Relaxed structures from a DFT study of Sc in place of Al at the 180° domain wall on (21-30) in wurtzite AlN

They can include metastable forms and reference structures, such as a clean host or a free molecule. Learned potentials proposed many of the starting structures, and made any amorphous part.

The defect with the wall at one place (Al161N162Sc), relaxed in r2SCAN+rVV10:
324
Lattice="14.9181 0 0 0 8.2116 0 -0.0002 2.931 27.5021" pbc="T T T"
N 2.64 0.24 0.374
N 7.612 0.24 0.374
N 12.585 0.241 0.374
Al 4.555 0.252 0.38
Al 9.526 0.252 0.379
Al 14.499 0.252 0.38
N 0.153 1.983 0.713
Al 2.068 1.97 0.716
N 5.125 1.984 0.713
Al 7.04 1.971 0.716
N 10.097 1.984 0.713
Al 12.012 1.971 0.716
N 2.637 5.527 1.395
Al 4.556 5.529 1.403
N 7.608 5.527 1.395
Al 9.528 5.53 1.403
N 12.581 5.528 1.395
Al 14.501 5.53 1.402
N 0.166 7.278 1.708
Al 2.053 7.272 1.7
N 5.139 7.279 1.71
Al 7.025 7.272 1.7
N 10.111 7.279 1.709
Al 11.997 7.273 1.7
N 2.65 2.59 2.386
Al 4.54 2.588 2.382
N 7.622 2.59 2.386
Al 9.512 2.588 2.381
N 12.595 2.591 2.386
Al 14.485 2.588 2.38
N 0.164 4.341 2.722
Al 2.056 4.346 2.719
N 5.137 4.341 2.726
Al 7.028 4.346 2.72
N 10.109 4.341 2.725
Al 12 4.347 2.717
N 2.645 7.866 3.398
Al 4.542 7.868 3.404
N 7.618 7.866 3.398
Al 9.514 7.868 3.403
N 12.591 7.867 3.397
Al 14.487 7.868 3.402
N 0.16 1.414 3.735
Al 2.057 1.412 3.738
N 5.132 1.414 3.738
Al 7.029 1.412 3.738
N 10.105 1.415 3.737
Al 12.002 1.412 3.738
N 2.647 4.931 4.415
Al 4.543 4.931 4.419
N 7.618 4.931 4.416
Al 9.514 4.931 4.418
N 12.591 4.932 4.412
Al 14.488 4.931 4.412
N 0.159 6.69 4.75
Al 2.058 6.69 4.751
N 5.132 6.69 4.753
Al 7.03 6.691 4.751
N 10.104 6.691 4.752
Al 12.003 6.692 4.75
N 2.646 1.998 5.429
Al 4.543 1.998 5.43
N 7.619 1.999 5.429
Al 9.516 1.998 5.429
N 12.591 2 5.429
Al 14.489 1.998 5.426
N 0.161 3.756 5.756
Al 2.058 3.757 5.766
N 5.133 3.756 5.768
Al 7.029 3.758 5.768
N 10.104 3.758 5.767
Al 12.001 3.759 5.763
N 2.645 7.276 6.447
Al 4.544 7.276 6.449
N 7.618 7.277 6.446
Al 9.517 7.278 6.447
N 12.591 7.279 6.445
Al 14.491 7.277 6.445
N 0.159 0.826 6.778
Al 2.056 0.825 6.779
N 5.132 0.825 6.783
Al 7.027 0.825 6.779
N 10.105 0.827 6.782
Al 12.002 0.827 6.78
Al 14.487 4.344 7.44
N 2.648 4.34 7.459
Al 4.545 4.344 7.46
N 7.617 4.343 7.461
Al 9.512 4.346 7.457
N 12.589 4.345 7.452
N 0.159 6.096 7.793
Al 2.057 6.096 7.795
N 5.131 6.102 7.801
Al 7.026 6.1 7.795
N 10.103 6.103 7.801
Al 11.999 6.102 7.793
N 2.655 1.414 8.471
Al 4.546 1.411 8.481
N 7.619 1.415 8.472
Al 9.509 1.411 8.477
N 12.594 1.418 8.476
Al 14.489 1.409 8.477
N 0.165 3.171 8.784
Al 2.056 3.168 8.817
N 5.14 3.168 8.811
Al 7.029 3.169 8.819
N 10.1 3.167 8.809
Al 11.987 3.173 8.804
N 2.659 6.678 9.492
Al 4.545 6.692 9.503
N 7.621 6.688 9.489
Al 9.504 6.697 9.496
N 12.595 6.695 9.487
Al 14.483 6.689 9.489
N 0.168 8.42 9.778
Al 2.084 8.429 9.789
N 5.125 8.441 9.808
Al 7.046 8.438 9.797
N 10.083 8.443 9.804
Al 12.003 8.441 9.796
Al 14.468 3.796 10.432
N 2.65 3.768 10.488
Al 4.567 3.788 10.483
N 7.614 3.769 10.491
Al 9.529 3.787 10.486
N 12.551 3.795 10.468
N 0.149 5.513 10.831
Al 2.068 5.496 10.826
N 5.135 5.518 10.834
Al 7.05 5.503 10.826
N 10.082 5.524 10.83
Al 11.995 5.521 10.82
Al 0.257 9.031 11.544
N 2.176 9.032 11.572
Al 5.24 9.047 11.586
N 7.153 9.036 11.579
Al 10.182 9.046 11.586
N 12.088 9.031 11.577
N 14.552 2.519 11.764
Al 2.774 2.546 11.913
N 4.684 2.569 11.91
Al 7.715 2.56 11.929
N 9.639 2.577 11.927
Al 12.659 2.552 11.878
N 2.172 6.114 12.603
Al 5.238 6.118 12.613
N 7.156 6.11 12.605
Al 10.182 6.12 12.611
N 12.096 6.128 12.596
Al 0.249 6.16 12.605
Al 2.76 7.86 12.911
N 4.65 7.868 12.922
Al 7.727 7.858 12.914
N 9.607 7.868 12.924
Al 12.691 7.869 12.91
N 14.583 7.903 12.913
Sc 0.2 3.175 13.587
N 2.265 3.171 13.597
Al 5.234 3.173 13.596
N 7.131 3.174 13.601
Al 10.236 3.174 13.596
N 12.159 3.176 13.597
Al 2.776 4.944 13.935
N 4.664 4.939 13.942
Al 7.729 4.928 13.935
N 9.626 4.924 13.943
Al 12.671 4.976 13.943
N 14.539 5.088 13.973
Al 0.262 8.421 14.644
N 2.164 8.445 14.615
Al 10.203 8.448 14.62
N 12.094 8.436 14.616
Al 5.248 8.45 14.621
N 7.142 8.451 14.615
Al 2.773 1.988 14.967
N 4.667 1.993 14.964
Al 7.728 2 14.955
N 9.632 2.004 14.954
Al 12.673 1.973 14.99
N 14.546 1.904 15.078
N 2.166 5.514 15.636
Al 5.246 5.517 15.639
N 7.141 5.515 15.634
Al 10.2 5.518 15.645
Al 0.266 5.538 15.666
N 12.09 5.519 15.65
Al 2.754 7.276 15.975
N 4.653 7.276 15.973
Al 7.721 7.277 15.972
N 9.616 7.279 15.976
Al 12.692 7.276 15.981
N 14.591 7.274 16.01
Al 0.263 2.565 16.698
N 2.164 2.579 16.657
Al 5.245 2.582 16.654
N 7.142 2.583 16.651
Al 10.2 2.586 16.659
N 12.091 2.585 16.669
Al 2.753 4.341 16.991
N 4.652 4.342 16.989
Al 7.722 4.344 16.993
N 9.615 4.345 16.996
Al 12.691 4.342 16.994
N 14.593 4.336 16.997
Al 0.264 7.868 17.689
N 2.164 7.863 17.671
Al 5.237 7.862 17.669
N 7.134 7.862 17.667
Al 10.208 7.863 17.67
N 12.105 7.865 17.674
Al 2.754 9.621 18.013
N 4.651 9.622 18.009
Al 7.722 9.621 18.008
N 9.617 9.621 18.011
Al 12.694 9.622 18.02
N 14.591 9.618 18.051
Al 0.263 4.928 18.692
N 2.162 4.928 18.684
Al 5.236 4.929 18.684
N 7.133 4.93 18.685
Al 10.209 4.93 18.687
N 12.107 4.931 18.689
Al 2.75 6.688 19.024
N 4.648 6.689 19.022
Al 7.723 6.689 19.022
N 9.62 6.69 19.023
Al 12.695 6.69 19.027
N 14.593 6.686 19.034
Al 0.266 10.209 19.725
N 2.164 10.208 19.707
Al 5.237 10.208 19.702
N 7.134 10.209 19.701
Al 10.207 10.209 19.703
N 12.104 10.209 19.71
Al 2.751 3.757 20.04
N 4.648 3.756 20.038
Al 7.722 3.757 20.038
N 9.619 3.757 20.039
Al 12.695 3.757 20.042
N 14.593 3.757 20.047
Al 0.264 7.275 20.724
N 2.162 7.276 20.718
Al 5.237 7.276 20.715
N 7.134 7.276 20.715
Al 10.209 7.277 20.716
N 12.106 7.277 20.719
Al 2.752 9.034 21.058
N 4.649 9.034 21.056
Al 7.722 9.035 21.055
N 9.619 9.035 21.057
Al 12.695 9.035 21.06
N 14.593 9.033 21.07
Al 0.264 4.344 21.737
N 2.162 4.344 21.732
Al 5.236 4.343 21.731
N 7.134 4.343 21.73
Al 10.208 4.343 21.732
N 12.106 4.344 21.733
Al 2.751 6.102 22.07
N 4.648 6.102 22.069
Al 7.723 6.102 22.068
N 9.62 6.102 22.069
Al 12.695 6.102 22.072
N 14.593 6.102 22.075
Al 5.236 9.622 22.75
N 7.134 9.622 22.748
Al 0.263 9.621 22.758
N 2.162 9.622 22.751
Al 10.207 9.622 22.75
N 12.106 9.623 22.753
Al 2.752 3.171 23.083
N 4.648 3.171 23.084
Al 7.724 3.171 23.081
N 9.62 3.171 23.084
Al 12.696 3.171 23.084
N 14.593 3.171 23.088
Al 0.264 6.689 23.764
N 2.162 6.687 23.763
Al 5.237 6.689 23.76
N 7.134 6.687 23.761
Al 10.209 6.689 23.76
N 12.106 6.687 23.763
Al 2.753 8.444 24.099
N 4.649 8.446 24.102
Al 7.724 8.445 24.097
N 9.62 8.446 24.103
Al 12.697 8.445 24.1
N 14.593 8.446 24.108
Al 0.266 3.756 24.783
N 2.157 3.76 24.775
Al 5.238 3.755 24.78
N 7.13 3.76 24.774
Al 10.211 3.755 24.781
N 12.102 3.76 24.776
Al 2.754 5.513 25.119
N 4.644 5.511 25.113
Al 7.726 5.513 25.117
N 9.616 5.511 25.113
Al 12.699 5.513 25.119
N 14.589 5.511 25.116
Al 0.269 9.04 25.803
N 2.155 9.034 25.793
Al 5.241 9.04 25.8
N 7.127 9.034 25.791
Al 10.213 9.04 25.8
N 12.099 9.034 25.793
Al 2.739 10.783 26.097
N 4.658 10.786 26.105
Al 7.71 10.783 26.096
N 9.63 10.786 26.105
Al 12.683 10.783 26.098
N 14.603 10.786 26.106
Al 0.254 6.131 26.785
N 2.169 6.118 26.787
Al 5.226 6.13 26.784
N 7.141 6.117 26.786
Al 10.198 6.131 26.784
N 12.113 6.118 26.787
Al 2.74 7.849 27.121
Al 7.712 7.849 27.12
Al 12.684 7.849 27.121
N 4.655 7.861 27.126
N 9.626 7.861 27.126
N 14.599 7.86 27.127

The defect with the wall at one place (Al161N162Sc), relaxed in r2SCAN+rVV10:
324
Lattice="14.9181 0 0 0 8.2116 0 -0.0002 2.931 27.5021" pbc="T T T"
N 2.641 0.241 0.373
N 7.612 0.241 0.374
N 12.585 0.241 0.374
Al 4.555 0.252 0.379
Al 9.526 0.252 0.38
Al 14.499 0.253 0.378
N 0.154 1.983 0.711
Al 2.069 1.971 0.715
N 5.126 1.984 0.713
Al 7.041 1.971 0.717
N 10.097 1.984 0.714
Al 12.012 1.971 0.716
N 2.638 5.528 1.394
Al 4.558 5.53 1.404
N 7.609 5.527 1.397
Al 9.528 5.53 1.404
N 12.581 5.528 1.395
Al 14.502 5.53 1.4
N 0.168 7.278 1.705
Al 2.054 7.273 1.699
N 5.14 7.279 1.709
Al 7.026 7.273 1.701
N 10.112 7.279 1.709
Al 11.998 7.273 1.699
N 2.652 2.59 2.385
Al 4.542 2.588 2.382
N 7.623 2.59 2.388
Al 9.513 2.588 2.383
N 12.596 2.591 2.385
Al 14.487 2.588 2.378
N 0.166 4.341 2.719
Al 2.058 4.346 2.717
N 5.139 4.341 2.726
Al 7.03 4.346 2.721
N 10.109 4.341 2.727
Al 12.001 4.346 2.717
N 2.648 7.867 3.395
Al 4.544 7.868 3.403
N 7.62 7.867 3.399
Al 9.515 7.869 3.403
N 12.592 7.867 3.396
Al 14.489 7.869 3.398
N 0.162 1.414 3.731
Al 2.059 1.412 3.737
N 5.135 1.415 3.739
Al 7.031 1.413 3.741
N 10.106 1.415 3.739
Al 12.003 1.413 3.737
N 2.65 4.931 4.412
Al 4.546 4.931 4.419
N 7.621 4.931 4.418
Al 9.516 4.931 4.42
N 12.592 4.931 4.412
Al 14.489 4.932 4.408
N 0.162 6.69 4.743
Al 2.061 6.691 4.747
Al 12.005 6.692 4.747
N 5.135 6.691 4.752
Al 7.033 6.692 4.752
N 10.106 6.691 4.752
N 2.65 1.999 5.428
Al 4.547 1.999 5.431
N 7.621 1.999 5.433
Al 9.518 1.999 5.432
N 12.593 2 5.428
Al 14.492 1.999 5.421
N 0.164 3.757 5.75
Al 2.062 3.759 5.762
N 5.137 3.758 5.77
Al 7.034 3.759 5.772
N 10.105 3.758 5.772
Al 12.002 3.759 5.764
N 2.65 7.277 6.44
Al 4.547 7.277 6.446
N 7.622 7.278 6.446
Al 9.518 7.278 6.446
N 12.594 7.278 6.44
Al 14.492 7.277 6.436
N 0.164 0.823 6.769
Al 2.062 0.824 6.779
N 5.136 0.825 6.785
Al 7.033 0.825 6.786
N 10.108 0.825 6.785
Al 12.006 0.826 6.78
Al 14.49 4.346 7.434
N 2.654 4.345 7.454
Al 4.551 4.344 7.464
N 7.622 4.345 7.467
Al 9.52 4.345 7.468
N 12.591 4.346 7.455
N 0.163 6.099 7.782
Al 2.062 6.102 7.79
N 5.138 6.105 7.8
Al 7.033 6.106 7.799
N 10.106 6.107 7.8
Al 12.002 6.105 7.79
N 2.651 1.409 8.473
Al 4.549 1.412 8.477
N 7.623 1.409 8.479
Al 9.519 1.412 8.477
N 12.595 1.411 8.472
Al 14.495 1.41 8.458
N 0.165 3.175 8.768
Al 2.061 3.169 8.8
N 5.139 3.17 8.818
Al 7.035 3.167 8.817
N 10.107 3.17 8.823
Al 12.002 3.169 8.805
N 2.657 6.689 9.484
Al 4.548 6.688 9.498
N 7.627 6.695 9.493
Al 9.516 6.691 9.498
N 12.595 6.693 9.483
Al 14.488 6.678 9.475
N 0.169 8.421 9.792
Al 2.06 8.441 9.825
N 5.144 8.445 9.831
Al 7.033 8.449 9.838
N 10.109 8.449 9.835
Al 11.999 8.447 9.825
N 2.664 3.762 10.492
Al 4.546 3.765 10.515
N 7.634 3.754 10.515
Al 9.52 3.763 10.524
N 12.603 3.766 10.496
Al 14.492 3.772 10.452
N 0.15 5.514 10.819
Al 2.073 5.506 10.812
N 5.131 5.51 10.827
Al 7.05 5.506 10.819
N 10.094 5.511 10.824
Al 12.014 5.513 10.813
Al 14.501 9.043 11.449
N 2.65 9.038 11.496
N 12.586 9.05 11.493
Al 4.56 9.06 11.503
N 7.619 9.057 11.508
Al 9.535 9.07 11.511
N 0.186 2.542 11.677
Al 2.084 2.563 11.811
N 5.127 2.583 11.845
Al 7.037 2.574 11.846
Al 12.037 2.575 11.827
N 10.128 2.59 11.861
N 2.168 6.11 12.593
Al 5.232 6.117 12.607
N 7.15 6.104 12.601
Al 10.191 6.124 12.6
N 12.099 6.125 12.59
Al 0.256 6.168 12.593
Al 2.745 7.838 12.942
Al 7.71 7.841 12.942
N 4.663 7.85 12.942
N 9.623 7.853 12.943
Al 12.688 7.852 12.941
N 14.606 7.897 12.933
Sc 0.084 3.169 13.607
N 2.208 3.165 13.592
Al 5.209 3.181 13.629
N 7.139 3.18 13.624
Al 10.236 3.184 13.637
N 12.214 3.179 13.626
Al 2.75 4.922 13.922
N 4.641 4.936 13.937
Al 7.733 4.921 13.929
N 9.631 4.927 13.939
Al 12.674 4.989 13.949
N 14.538 5.109 13.972
Al 0.263 8.414 14.647
N 2.156 8.443 14.62
Al 10.202 8.445 14.616
N 12.087 8.435 14.621
Al 5.242 8.454 14.614
N 7.134 8.458 14.618
Al 2.745 1.995 14.947
Al 7.729 2.004 14.947
N 4.641 1.992 14.961
N 9.633 2.002 14.956
Al 12.67 1.963 15.01
N 14.535 1.879 15.106
N 2.163 5.513 15.631
Al 5.237 5.519 15.632
N 7.137 5.517 15.627
Al 10.195 5.524 15.648
Al 0.267 5.539 15.667
N 12.084 5.522 15.654
Al 2.753 7.272 15.977
N 4.651 7.278 15.973
Al 7.715 7.278 15.975
N 9.61 7.282 15.978
Al 12.693 7.274 15.991
N 14.587 7.27 16.019
N 7.136 2.581 16.648
Al 0.262 2.561 16.708
N 2.16 2.578 16.654
Al 5.237 2.58 16.651
Al 10.194 2.586 16.668
N 12.083 2.584 16.68
Al 2.748 4.339 16.986
N 4.649 4.342 16.985
Al 7.713 4.345 16.988
N 9.609 4.346 16.994
Al 12.687 4.342 16.997
N 14.588 4.333 16.995
Al 0.261 7.867 17.693
N 2.161 7.862 17.671
Al 5.233 7.861 17.668
N 7.129 7.862 17.668
Al 10.202 7.864 17.672
N 12.099 7.866 17.678
Al 2.751 9.621 18.01
N 4.648 9.622 18.008
Al 7.714 9.621 18.008
N 9.61 9.621 18.014
Al 12.691 9.622 18.028
N 14.587 9.616 18.06
Al 0.26 4.927 18.691
N 2.159 4.927 18.682
Al 5.232 4.929 18.681
N 7.129 4.93 18.682
Al 10.204 4.931 18.687
N 12.102 4.931 18.69
Al 2.747 6.687 19.024
N 4.644 6.688 19.022
Al 7.718 6.689 19.022
N 9.615 6.689 19.025
Al 12.692 6.689 19.03
N 14.59 6.684 19.037
Al 0.265 10.208 19.73
N 2.163 10.208 19.706
Al 5.233 10.208 19.702
N 7.13 10.209 19.701
Al 10.202 10.209 19.706
N 12.098 10.21 19.715
Al 2.748 3.757 20.038
N 4.645 3.757 20.037
Al 7.718 3.757 20.037
N 9.615 3.757 20.039
Al 12.692 3.757 20.044
N 14.59 3.757 20.048
Al 0.261 7.274 20.726
N 2.159 7.275 20.718
Al 5.234 7.275 20.715
N 7.131 7.276 20.715
Al 10.205 7.276 20.718
N 12.103 7.277 20.721
Al 2.75 9.034 21.058
N 4.647 9.034 21.056
Al 7.718 9.035 21.055
N 9.615 9.035 21.058
Al 12.692 9.035 21.064
N 14.59 9.031 21.073
Al 0.262 4.344 21.737
N 2.16 4.344 21.731
Al 5.234 4.343 21.73
N 7.131 4.344 21.729
Al 10.206 4.343 21.732
N 12.103 4.345 21.735
Al 2.749 6.102 22.071
N 4.646 6.102 22.069
Al 7.72 6.102 22.069
N 9.617 6.102 22.07
Al 12.693 6.102 22.073
N 14.59 6.101 22.076
Al 5.234 9.621 22.75
N 7.132 9.622 22.749
Al 0.262 9.621 22.76
N 2.161 9.622 22.752
Al 10.205 9.622 22.752
N 12.103 9.623 22.755
Al 2.75 3.171 23.082
N 4.646 3.171 23.083
Al 7.722 3.171 23.081
N 9.618 3.171 23.085
Al 12.694 3.171 23.085
N 14.591 3.171 23.088
Al 0.263 6.689 23.765
N 2.161 6.687 23.763
Al 5.235 6.689 23.76
N 7.133 6.687 23.761
Al 10.207 6.689 23.762
N 12.104 6.687 23.765
Al 2.752 8.444 24.099
N 4.648 8.446 24.102
Al 7.723 8.445 24.097
N 9.619 8.446 24.104
Al 12.695 8.444 24.101
N 14.592 8.445 24.109
Al 0.265 3.756 24.783
N 2.156 3.76 24.775
Al 5.238 3.755 24.78
N 7.129 3.76 24.774
Al 10.209 3.755 24.781
N 12.1 3.761 24.776
Al 2.754 5.513 25.119
N 4.644 5.511 25.113
Al 7.725 5.513 25.118
N 9.615 5.511 25.114
Al 12.698 5.513 25.12
N 14.588 5.511 25.116
Al 0.268 9.041 25.803
N 2.155 9.035 25.792
Al 5.241 9.04 25.8
N 7.127 9.034 25.792
Al 10.212 9.041 25.801
N 12.098 9.035 25.794
Al 2.739 10.784 26.097
N 4.658 10.786 26.104
Al 7.71 10.784 26.097
N 9.629 10.786 26.105
Al 12.682 10.784 26.098
N 14.602 10.786 26.105
Al 0.254 6.131 26.784
N 2.169 6.118 26.787
Al 5.227 6.13 26.784
N 7.141 6.118 26.787
Al 10.197 6.131 26.785
N 12.112 6.118 26.788
Al 2.741 7.849 27.121
Al 7.712 7.849 27.122
Al 12.684 7.849 27.121
N 4.655 7.861 27.126
N 9.626 7.861 27.127
N 14.598 7.86 27.126

The defect with the wall at one place (Al161N162Sc), relaxed in r2SCAN+rVV10:
324
Lattice="14.9181 0 0 0 8.2116 0 -0.0002 2.931 27.5021" pbc="T T T"
N 2.642 0.241 0.373
N 7.612 0.241 0.374
N 12.585 0.241 0.374
Al 4.556 0.252 0.38
Al 9.526 0.253 0.38
Al 14.5 0.253 0.379
N 0.154 1.983 0.712
Al 2.069 1.971 0.715
N 5.126 1.984 0.714
Al 7.041 1.971 0.717
N 10.097 1.984 0.714
Al 12.012 1.971 0.715
N 2.638 5.528 1.394
Al 4.558 5.53 1.403
N 7.609 5.527 1.396
Al 9.528 5.53 1.403
N 12.581 5.528 1.394
Al 14.501 5.531 1.4
N 0.168 7.279 1.706
Al 2.054 7.273 1.699
N 5.14 7.279 1.71
Al 7.026 7.273 1.701
N 10.111 7.279 1.709
Al 11.998 7.273 1.699
N 2.652 2.591 2.385
Al 4.542 2.588 2.383
N 7.623 2.59 2.388
Al 9.513 2.588 2.383
N 12.596 2.591 2.385
Al 14.486 2.589 2.378
N 0.166 4.341 2.718
Al 2.057 4.347 2.716
N 5.139 4.342 2.726
Al 7.029 4.347 2.721
N 10.109 4.342 2.726
Al 12 4.347 2.716
N 2.647 7.867 3.396
Al 4.543 7.869 3.404
N 7.619 7.867 3.399
Al 9.515 7.869 3.403
N 12.592 7.867 3.395
Al 14.488 7.869 3.398
N 0.161 1.414 3.731
Al 2.059 1.412 3.737
N 5.134 1.415 3.739
Al 7.031 1.413 3.741
N 10.105 1.415 3.739
Al 12.003 1.413 3.737
N 2.649 4.932 4.411
Al 4.545 4.931 4.418
N 7.62 4.931 4.417
Al 9.515 4.932 4.419
N 12.592 4.932 4.411
Al 14.489 4.933 4.406
N 0.161 6.69 4.744
Al 2.061 6.691 4.748
Al 12.004 6.692 4.747
N 5.134 6.691 4.753
Al 7.032 6.692 4.753
N 10.105 6.692 4.752
N 2.649 1.999 5.428
Al 4.546 1.999 5.432
N 7.62 1.999 5.434
Al 9.517 1.999 5.432
N 12.593 2 5.427
Al 14.491 1.999 5.421
N 0.163 3.758 5.747
Al 2.061 3.759 5.761
N 5.136 3.758 5.769
Al 7.033 3.759 5.771
N 10.105 3.759 5.77
Al 12.001 3.759 5.761
N 2.649 7.278 6.442
Al 4.546 7.278 6.447
N 7.62 7.279 6.447
Al 9.517 7.279 6.445
N 12.593 7.279 6.439
Al 14.492 7.278 6.436
N 0.163 0.824 6.771
Al 2.061 0.825 6.78
N 5.134 0.826 6.787
Al 7.031 0.826 6.787
N 10.107 0.826 6.786
Al 12.005 0.826 6.78
Al 14.488 4.346 7.43
N 2.654 4.346 7.451
Al 4.549 4.345 7.461
N 7.621 4.346 7.464
Al 9.517 4.346 7.463
N 12.59 4.347 7.45
N 0.163 6.097 7.782
Al 2.062 6.101 7.794
N 5.136 6.104 7.801
Al 7.033 6.105 7.802
N 10.105 6.106 7.799
Al 12.001 6.105 7.79
N 2.649 1.412 8.475
Al 4.549 1.412 8.482
N 7.621 1.412 8.481
Al 9.519 1.413 8.48
N 12.595 1.414 8.473
Al 14.496 1.411 8.463
N 0.164 3.179 8.765
Al 2.06 3.175 8.8
N 5.139 3.173 8.816
Al 7.034 3.173 8.817
N 10.106 3.173 8.818
Al 12.002 3.174 8.801
N 2.65 6.683 9.488
Al 4.548 6.689 9.494
N 7.62 6.689 9.497
Al 9.516 6.694 9.492
N 12.59 6.689 9.481
Al 14.488 6.68 9.469
N 0.164 8.424 9.796
Al 2.06 8.44 9.82
N 5.137 8.448 9.835
Al 7.032 8.448 9.832
Al 12 8.447 9.82
N 10.105 8.453 9.837
Al 14.491 3.768 10.448
N 2.659 3.77 10.49
Al 4.547 3.76 10.511
N 7.63 3.759 10.513
Al 9.521 3.757 10.518
N 12.599 3.77 10.491
N 0.157 5.52 10.846
N 10.107 5.515 10.844
Al 11.995 5.52 10.836
Al 2.054 5.517 10.852
N 5.143 5.516 10.852
Al 7.033 5.515 10.858
N 2.662 9.023 11.517
Al 4.545 9.038 11.535
N 7.631 9.041 11.528
N 12.6 9.035 11.514
Al 14.489 9.023 11.477
Al 9.516 9.051 11.537
N 0.182 2.535 11.668
Al 2.086 2.567 11.801
N 5.122 2.576 11.839
Al 7.038 2.576 11.837
Al 12.039 2.578 11.818
N 10.124 2.584 11.852
N 2.636 6.121 12.524
Al 4.553 6.133 12.524
N 7.623 6.117 12.528
Al 9.536 6.133 12.52
N 12.556 6.136 12.504
Al 14.475 6.184 12.507
N 0.149 7.903 12.858
Al 2.065 7.857 12.858
N 5.135 7.862 12.866
Al 7.05 7.851 12.861
N 10.089 7.871 12.865
Al 12.001 7.867 12.855
Sc 0.091 3.17 13.6
N 2.206 3.158 13.586
Al 5.212 3.183 13.621
N 7.136 3.173 13.617
Al 10.239 3.186 13.627
N 12.209 3.174 13.618
Al 2.736 4.899 13.956
N 4.655 4.92 13.957
Al 7.721 4.899 13.958
N 9.651 4.914 13.956
Al 12.661 4.969 13.974
N 14.558 5.09 13.998
N 2.168 8.445 14.644
N 12.097 8.438 14.646
Al 5.229 8.46 14.648
N 7.153 8.461 14.64
Al 0.248 8.418 14.68
Al 10.184 8.454 14.651
Al 2.749 1.986 14.943
Al 7.733 1.998 14.942
N 4.641 1.994 14.958
N 9.631 2.007 14.953
Al 12.673 1.958 15.004
N 14.534 1.885 15.103
N 2.162 5.514 15.64
Al 5.241 5.517 15.626
N 7.135 5.519 15.63
Al 10.199 5.522 15.643
Al 0.271 5.537 15.671
N 12.083 5.525 15.658
Al 2.757 7.272 15.973
N 4.649 7.272 15.975
Al 7.718 7.278 15.971
N 9.606 7.275 15.981
Al 12.695 7.276 15.988
N 14.584 7.264 16.025
N 7.138 2.583 16.645
Al 0.264 2.564 16.707
N 2.162 2.579 16.652
Al 5.239 2.584 16.65
Al 10.197 2.59 16.667
N 12.086 2.587 16.676
Al 2.752 4.337 16.992
N 4.651 4.344 16.988
Al 7.716 4.344 16.991
N 9.61 4.348 16.996
Al 12.69 4.342 17.001
N 14.59 4.333 17.001
Al 0.265 7.866 17.698
N 2.164 7.86 17.672
Al 5.235 7.86 17.671
N 7.13 7.86 17.669
Al 10.204 7.863 17.676
N 12.1 7.865 17.68
Al 2.752 9.62 18.008
N 4.65 9.621 18.005
Al 7.715 9.621 18.005
N 9.611 9.621 18.011
Al 12.692 9.622 18.025
N 14.589 9.616 18.058
Al 0.262 4.926 18.695
N 2.16 4.927 18.685
Al 5.234 4.929 18.683
N 7.13 4.93 18.684
Al 10.205 4.931 18.688
N 12.103 4.931 18.692
Al 2.748 6.687 19.026
N 4.646 6.687 19.024
Al 7.719 6.689 19.023
N 9.616 6.689 19.026
Al 12.693 6.69 19.031
N 14.591 6.683 19.039
Al 0.266 10.208 19.729
N 2.164 10.207 19.705
Al 5.234 10.208 19.7
N 7.131 10.208 19.699
Al 10.203 10.208 19.705
N 12.1 10.21 19.713
Al 2.75 3.756 20.04
N 4.647 3.756 20.037
Al 7.719 3.756 20.037
N 9.616 3.757 20.04
Al 12.693 3.756 20.045
N 14.591 3.756 20.05
Al 0.262 7.274 20.728
N 2.161 7.275 20.719
Al 5.235 7.275 20.716
N 7.132 7.275 20.716
Al 10.206 7.276 20.719
N 12.104 7.277 20.722
Al 2.751 9.034 21.058
N 4.648 9.034 21.055
Al 7.719 9.035 21.054
N 9.616 9.035 21.058
Al 12.693 9.035 21.063
N 14.591 9.032 21.073
Al 0.263 4.344 21.739
N 2.161 4.343 21.732
Al 5.235 4.342 21.73
N 7.132 4.343 21.73
Al 10.206 4.343 21.733
N 12.104 4.344 21.735
Al 2.75 6.101 22.072
N 4.647 6.101 22.069
Al 7.721 6.102 22.069
N 9.618 6.101 22.071
Al 12.694 6.102 22.074
N 14.591 6.101 22.078
Al 5.235 9.621 22.749
N 7.133 9.622 22.748
Al 0.263 9.621 22.76
N 2.162 9.622 22.751
Al 10.205 9.622 22.751
N 12.104 9.623 22.754
Al 2.751 3.17 23.083
N 4.647 3.17 23.084
Al 7.722 3.171 23.081
N 9.618 3.171 23.085
Al 12.695 3.171 23.085
N 14.592 3.17 23.089
Al 0.263 6.689 23.766
N 2.161 6.687 23.764
Al 5.236 6.689 23.761
N 7.133 6.686 23.762
Al 10.208 6.689 23.762
N 12.105 6.687 23.765
Al 2.752 8.444 24.099
N 4.649 8.446 24.102
Al 7.723 8.444 24.097
N 9.619 8.446 24.103
Al 12.696 8.444 24.101
N 14.593 8.445 24.109
Al 0.265 3.755 24.784
N 2.157 3.76 24.775
Al 5.238 3.755 24.78
N 7.129 3.76 24.774
Al 10.21 3.755 24.781
N 12.101 3.761 24.776
Al 2.754 5.513 25.119
N 4.644 5.511 25.114
Al 7.725 5.513 25.118
N 9.615 5.511 25.114
Al 12.698 5.513 25.12
N 14.588 5.511 25.116
Al 0.269 9.04 25.803
N 2.155 9.035 25.792
Al 5.242 9.04 25.8
N 7.127 9.034 25.791
Al 10.212 9.041 25.8
N 12.098 9.035 25.793
Al 2.739 10.784 26.097
N 4.659 10.786 26.105
Al 7.71 10.784 26.097
N 9.629 10.786 26.105
Al 12.682 10.783 26.098
N 14.603 10.785 26.106
Al 0.254 6.131 26.785
N 2.169 6.118 26.787
Al 5.227 6.13 26.784
N 7.141 6.118 26.787
Al 10.197 6.131 26.785
N 12.112 6.118 26.788
Al 2.741 7.849 27.121
Al 7.712 7.849 27.121
Al 12.684 7.849 27.12
N 4.655 7.861 27.126
N 9.626 7.861 27.127
N 14.598 7.86 27.126
